Relaxed structures from a DFT study of interstitial C at the 1/2⟨111⟩ screw dislocation in Fe (Im-3m)

They can include metastable forms and reference structures, such as a clean host or a free molecule. Learned potentials proposed many of the starting structures, and made any amorphous part.

The host alone in the perfect supercell (Fe216, net moment 481.3 μB), relaxed in RPBE:
216
Lattice="18.6945 0 -0.8262 10.5157 18.2137 0 0 0 7.4357" pbc="T T T"
Fe 0 0 0
Fe 7.01 0 0
Fe 14.021 0 0
Fe 3.505 2.024 0
Fe 10.516 2.024 0
Fe 17.526 2.024 0
Fe 7.01 4.048 0
Fe 14.021 4.048 0
Fe 3.505 6.071 0
Fe 10.516 6.071 0
Fe 17.526 6.071 0
Fe 7.01 8.095 0
Fe 14.021 8.095 0
Fe 21.031 8.095 0
Fe 10.516 10.119 0
Fe 17.526 10.119 0
Fe 7.01 12.142 0
Fe 14.021 12.142 0
Fe 21.031 12.142 0
Fe 10.516 14.166 0
Fe 17.526 14.166 0
Fe 24.536 14.166 0
Fe 14.021 16.19 0
Fe 21.031 16.19 0
Fe 2.337 0 0.826
Fe 9.347 0 0.826
Fe 16.358 0 0.826
Fe 5.842 2.024 0.826
Fe 12.852 2.024 0.826
Fe 2.337 4.048 0.826
Fe 9.347 4.048 0.826
Fe 16.358 4.048 0.826
Fe 5.842 6.071 0.826
Fe 12.852 6.071 0.826
Fe 19.863 6.071 0.826
Fe 9.347 8.095 0.826
Fe 16.358 8.095 0.826
Fe 5.842 10.119 0.826
Fe 12.852 10.119 0.826
Fe 19.863 10.119 0.826
Fe 9.347 12.142 0.826
Fe 16.358 12.142 0.826
Fe 23.368 12.142 0.826
Fe 12.852 14.166 0.826
Fe 19.863 14.166 0.826
Fe 9.347 16.19 0.826
Fe 16.358 16.19 0.826
Fe 23.368 16.19 0.826
Fe 4.674 0 1.652
Fe 11.684 0 1.652
Fe 1.168 2.024 1.652
Fe 8.179 2.024 1.652
Fe 15.189 2.024 1.652
Fe 4.674 4.048 1.652
Fe 11.684 4.048 1.652
Fe 18.694 4.048 1.652
Fe 8.179 6.071 1.652
Fe 15.189 6.071 1.652
Fe 4.674 8.095 1.652
Fe 11.684 8.095 1.652
Fe 18.695 8.095 1.652
Fe 8.179 10.119 1.652
Fe 15.189 10.119 1.652
Fe 22.2 10.119 1.652
Fe 11.684 12.142 1.652
Fe 18.695 12.142 1.652
Fe 8.179 14.166 1.652
Fe 15.189 14.166 1.652
Fe 22.2 14.166 1.652
Fe 11.684 16.19 1.652
Fe 18.695 16.19 1.652
Fe 25.705 16.19 1.652
Fe 0 0 2.479
Fe 7.01 0 2.479
Fe 14.021 0 2.479
Fe 3.505 2.024 2.479
Fe 10.516 2.024 2.479
Fe 17.526 2.024 2.479
Fe 7.01 4.048 2.479
Fe 14.021 4.048 2.479
Fe 3.505 6.071 2.479
Fe 10.516 6.071 2.479
Fe 17.526 6.071 2.479
Fe 7.01 8.095 2.479
Fe 14.021 8.095 2.479
Fe 21.031 8.095 2.479
Fe 10.516 10.119 2.479
Fe 17.526 10.119 2.479
Fe 7.01 12.142 2.479
Fe 14.021 12.142 2.479
Fe 21.031 12.142 2.479
Fe 10.516 14.166 2.479
Fe 17.526 14.166 2.479
Fe 24.536 14.166 2.479
Fe 14.021 16.19 2.479
Fe 21.031 16.19 2.479
Fe 2.337 0 3.305
Fe 9.347 0 3.305
Fe 16.358 0 3.305
Fe 5.842 2.024 3.305
Fe 12.852 2.024 3.305
Fe 2.337 4.048 3.305
Fe 9.347 4.048 3.305
Fe 16.358 4.048 3.305
Fe 5.842 6.071 3.305
Fe 12.852 6.071 3.305
Fe 19.863 6.071 3.305
Fe 9.347 8.095 3.305
Fe 16.358 8.095 3.305
Fe 5.842 10.119 3.305
Fe 12.852 10.119 3.305
Fe 19.863 10.119 3.305
Fe 9.347 12.142 3.305
Fe 16.358 12.142 3.305
Fe 23.368 12.142 3.305
Fe 12.852 14.166 3.305
Fe 19.863 14.166 3.305
Fe 9.347 16.19 3.305
Fe 16.358 16.19 3.305
Fe 23.368 16.19 3.305
Fe 4.674 0 4.131
Fe 11.684 0 4.131
Fe 1.168 2.024 4.131
Fe 8.179 2.024 4.131
Fe 15.189 2.024 4.131
Fe 4.674 4.048 4.131
Fe 11.684 4.048 4.131
Fe 18.694 4.048 4.131
Fe 8.179 6.071 4.131
Fe 15.189 6.071 4.131
Fe 4.674 8.095 4.131
Fe 11.684 8.095 4.131
Fe 18.695 8.095 4.131
Fe 8.179 10.119 4.131
Fe 15.189 10.119 4.131
Fe 22.2 10.119 4.131
Fe 11.684 12.142 4.131
Fe 18.695 12.142 4.131
Fe 8.179 14.166 4.131
Fe 15.189 14.166 4.131
Fe 22.2 14.166 4.131
Fe 11.684 16.19 4.131
Fe 18.695 16.19 4.131
Fe 25.705 16.19 4.131
Fe 0 0 4.957
Fe 7.01 0 4.957
Fe 14.021 0 4.957
Fe 3.505 2.024 4.957
Fe 10.516 2.024 4.957
Fe 17.526 2.024 4.957
Fe 7.01 4.048 4.957
Fe 14.021 4.048 4.957
Fe 3.505 6.071 4.957
Fe 10.516 6.071 4.957
Fe 17.526 6.071 4.957
Fe 7.01 8.095 4.957
Fe 14.021 8.095 4.957
Fe 21.031 8.095 4.957
Fe 10.516 10.119 4.957
Fe 17.526 10.119 4.957
Fe 7.01 12.142 4.957
Fe 14.021 12.142 4.957
Fe 21.031 12.142 4.957
Fe 10.516 14.166 4.957
Fe 17.526 14.166 4.957
Fe 24.536 14.166 4.957
Fe 14.021 16.19 4.957
Fe 21.031 16.19 4.957
Fe 2.337 0 5.783
Fe 9.347 0 5.783
Fe 16.358 0 5.783
Fe 5.842 2.024 5.783
Fe 12.852 2.024 5.783
Fe 2.337 4.048 5.783
Fe 9.347 4.048 5.783
Fe 16.358 4.048 5.783
Fe 5.842 6.071 5.783
Fe 12.852 6.071 5.783
Fe 19.863 6.071 5.783
Fe 9.347 8.095 5.783
Fe 16.358 8.095 5.783
Fe 5.842 10.119 5.783
Fe 12.852 10.119 5.783
Fe 19.863 10.119 5.783
Fe 9.347 12.142 5.783
Fe 16.358 12.142 5.783
Fe 23.368 12.142 5.783
Fe 12.852 14.166 5.783
Fe 19.863 14.166 5.783
Fe 9.347 16.19 5.783
Fe 16.358 16.19 5.783
Fe 23.368 16.19 5.783
Fe 4.674 0 6.609
Fe 11.684 0 6.609
Fe 1.168 2.024 6.609
Fe 8.179 2.024 6.609
Fe 15.189 2.024 6.609
Fe 4.674 4.048 6.609
Fe 11.684 4.048 6.609
Fe 18.694 4.048 6.609
Fe 8.179 6.071 6.609
Fe 15.189 6.071 6.609
Fe 4.674 8.095 6.609
Fe 11.684 8.095 6.609
Fe 18.695 8.095 6.609
Fe 8.179 10.119 6.609
Fe 15.189 10.119 6.609
Fe 22.2 10.119 6.609
Fe 11.684 12.142 6.609
Fe 18.695 12.142 6.609
Fe 8.179 14.166 6.609
Fe 15.189 14.166 6.609
Fe 22.2 14.166 6.609
Fe 11.684 16.19 6.609
Fe 18.695 16.19 6.609
Fe 25.705 16.19 6.609

The defect in the perfect supercell (CFe216, net moment 481.9 μB), relaxed in RPBE with the first 24 atoms held:
217
Lattice="18.6945 0 -0.8262 10.5157 18.2137 0 0 0 7.4357" pbc="T T T"
Fe 10.516 10.119 0
Fe 14.021 12.142 0
Fe 17.526 14.166 0
Fe 9.347 8.095 0.826
Fe 23.368 12.142 0.826
Fe 19.863 14.166 0.826
Fe 8.179 10.119 1.652
Fe 18.695 16.19 1.652
Fe 10.516 10.119 2.479
Fe 14.021 12.142 2.479
Fe 17.526 14.166 2.479
Fe 9.347 8.095 3.305
Fe 23.368 12.142 3.305
Fe 19.863 14.166 3.305
Fe 8.179 10.119 4.131
Fe 18.695 16.19 4.131
Fe 10.516 10.119 4.957
Fe 14.021 12.142 4.957
Fe 17.526 14.166 4.957
Fe 9.347 8.095 5.783
Fe 23.368 12.142 5.783
Fe 19.863 14.166 5.783
Fe 8.179 10.119 6.61
Fe 18.695 16.19 6.61
Fe 17.387 1.781 -0.209
Fe 7.007 0 -0.001
Fe 3.502 2.029 0.012
Fe 10.506 2.022 -0.009
Fe 7.019 4.05 0.009
Fe 14.024 4.04 -0.007
Fe 3.526 6.092 0.024
Fe 10.52 6.072 0.001
Fe 17.538 6.103 0.038
Fe 7.018 8.098 0.006
Fe 14.022 8.097 0.007
Fe 21.051 8.127 0.015
Fe 17.526 10.134 0.014
Fe 21.032 12.148 0.003
Fe 10.517 14.148 -0.015
Fe 24.529 14.153 -0.008
Fe 14.023 16.186 -0.007
Fe 21.024 16.186 -0.006
Fe 24.508 18.188 -0.028
Fe 2.328 -0.002 0.817
Fe 9.34 -0.002 0.82
Fe 5.843 2.026 0.832
Fe 12.834 2.015 0.806
Fe 19.834 2.041 0.826
C 18.111 3.034 0.827
Fe 9.35 4.048 0.827
Fe 16.388 4.029 0.827
Fe 5.857 6.079 0.84
Fe 12.857 6.069 0.827
Fe 16.356 8.114 0.847
Fe 5.847 10.122 0.829
Fe 12.852 10.118 0.828
Fe 19.868 10.137 0.838
Fe 9.348 12.134 0.82
Fe 16.356 12.148 0.832
Fe 12.856 14.157 0.817
Fe 9.339 16.153 0.798
Fe 16.358 16.19 0.825
Fe 23.354 16.176 0.814
Fe 26.83 18.138 0.797
Fe 2.359 4.074 0.864
Fe 19.907 6.146 0.856
Fe 15.167 1.996 1.615
Fe 11.683 4.045 1.647
Fe 11.686 12.137 1.647
Fe 8.174 14.147 1.64
Fe 22.195 14.162 1.649
Fe 11.686 16.17 1.632
Fe 25.685 16.157 1.637
Fe 22.185 18.206 1.638
Fe 4.669 0.002 1.651
Fe 8.177 2.024 1.652
Fe 4.692 4.056 1.672
Fe 8.187 6.073 1.658
Fe 15.198 6.073 1.661
Fe 4.688 8.108 1.664
Fe 11.684 8.095 1.654
Fe 18.703 8.131 1.681
Fe 15.187 10.127 1.662
Fe 22.207 10.131 1.66
Fe 18.694 12.15 1.659
Fe 15.19 14.166 1.651
Fe 18.834 4.29 1.862
Fe 17.529 2.028 2.423
Fe 10.504 18.181 2.441
Fe 7.007 -0.001 2.477
Fe 3.503 2.031 2.486
Fe 10.508 2.021 2.469
Fe 7.02 4.05 2.487
Fe 14.024 4.042 2.467
Fe 3.534 6.097 2.507
Fe 10.519 6.071 2.479
Fe 17.519 6.142 2.533
Fe 7.018 8.098 2.484
Fe 14.019 8.099 2.486
Fe 21.048 8.123 2.5
Fe 17.525 10.136 2.494
Fe 7.01 12.136 2.475
Fe 21.032 12.148 2.482
Fe 10.516 14.15 2.464
Fe 24.529 14.153 2.472
Fe 14.02 16.187 2.471
Fe 21.024 16.186 2.473
Fe 24.516 18.192 2.455
Fe 2.33 0 3.292
Fe 9.339 -0.002 3.299
Fe 5.845 2.024 3.311
Fe 12.839 2.017 3.284
Fe 9.35 4.047 3.305
Fe 16.363 4.064 3.313
Fe 5.86 6.079 3.32
Fe 12.854 6.071 3.305
Fe 16.35 8.123 3.33
Fe 5.847 10.122 3.308
Fe 12.851 10.119 3.307
Fe 19.867 10.136 3.319
Fe 9.347 12.135 3.299
Fe 16.356 12.149 3.311
Fe 12.855 14.158 3.295
Fe 9.339 16.162 3.28
Fe 16.357 16.19 3.303
Fe 23.355 16.178 3.293
Fe 26.861 18.193 3.26
Fe 2.402 4.076 3.358
Fe 19.894 6.124 3.366
Fe 4.672 -0.001 4.129
Fe 1.181 2.036 4.139
Fe 8.177 2.023 4.13
Fe 15.173 2.01 4.088
Fe 11.68 4.046 4.124
Fe 8.188 6.073 4.137
Fe 15.188 6.081 4.144
Fe 4.687 8.106 4.145
Fe 11.684 8.095 4.133
Fe 15.186 10.128 4.141
Fe 22.206 10.129 4.139
Fe 11.686 12.136 4.125
Fe 18.694 12.15 4.138
Fe 8.175 14.149 4.119
Fe 15.19 14.167 4.129
Fe 22.195 14.163 4.128
Fe 11.684 16.175 4.109
Fe 25.692 16.168 4.11
Fe 22.184 18.207 4.116
Fe 4.702 4.054 4.155
Fe 18.708 4.069 4.215
Fe 18.697 8.125 4.162
Fe 10.504 2.022 4.947
Fe 17.513 2.002 4.873
Fe 14.012 4.043 4.945
Fe 10.517 14.15 4.941
Fe 24.53 14.155 4.95
Fe 14.022 16.185 4.949
Fe 10.512 18.193 4.914
Fe 24.512 18.196 4.927
Fe 7.007 -0.001 4.956
Fe 3.515 2.027 4.97
Fe 7.022 4.05 4.967
Fe 3.53 6.088 4.987
Fe 10.52 6.072 4.958
Fe 17.53 6.092 5
Fe 7.018 8.098 4.963
Fe 14.02 8.099 4.966
Fe 21.044 8.117 4.979
Fe 17.525 10.135 4.973
Fe 7.01 12.137 4.954
Fe 21.032 12.147 4.961
Fe 21.024 16.186 4.951
Fe 26.842 18.16 5.722
Fe 9.339 -0.002 5.777
Fe 5.846 2.025 5.791
Fe 12.824 2.017 5.759
Fe 9.35 4.048 5.784
Fe 16.346 4.035 5.776
Fe 2.353 4.061 5.826
Fe 5.858 6.078 5.799
Fe 12.855 6.072 5.785
Fe 19.875 6.091 5.829
Fe 16.358 8.11 5.806
Fe 5.847 10.122 5.787
Fe 12.852 10.118 5.785
Fe 19.867 10.135 5.796
Fe 9.348 12.134 5.777
Fe 16.356 12.148 5.789
Fe 12.856 14.156 5.773
Fe 9.345 16.16 5.753
Fe 16.358 16.189 5.782
Fe 23.355 16.178 5.77
Fe 12.854 18.203 5.77
Fe 4.673 0 6.609
Fe 1.163 2.007 6.602
Fe 8.177 2.024 6.61
Fe 15.125 1.995 6.556
Fe 11.681 4.047 6.604
Fe 4.687 4.054 6.631
Fe 8.187 6.073 6.616
Fe 15.196 6.071 6.622
Fe 4.687 8.106 6.621
Fe 11.685 8.095 6.611
Fe 18.703 8.122 6.634
Fe 15.188 10.126 6.62
Fe 22.207 10.131 6.616
Fe 11.686 12.135 6.604
Fe 18.694 12.15 6.616
Fe 8.175 14.149 6.595
Fe 15.191 14.165 6.608
Fe 22.195 14.163 6.606
Fe 11.692 16.162 6.584
Fe 25.688 16.161 6.588
Fe 22.182 18.206 6.594
Fe 18.692 4.042 6.666
Fe 7.01 12.137 7.432
Fe 10.523 18.143 7.381
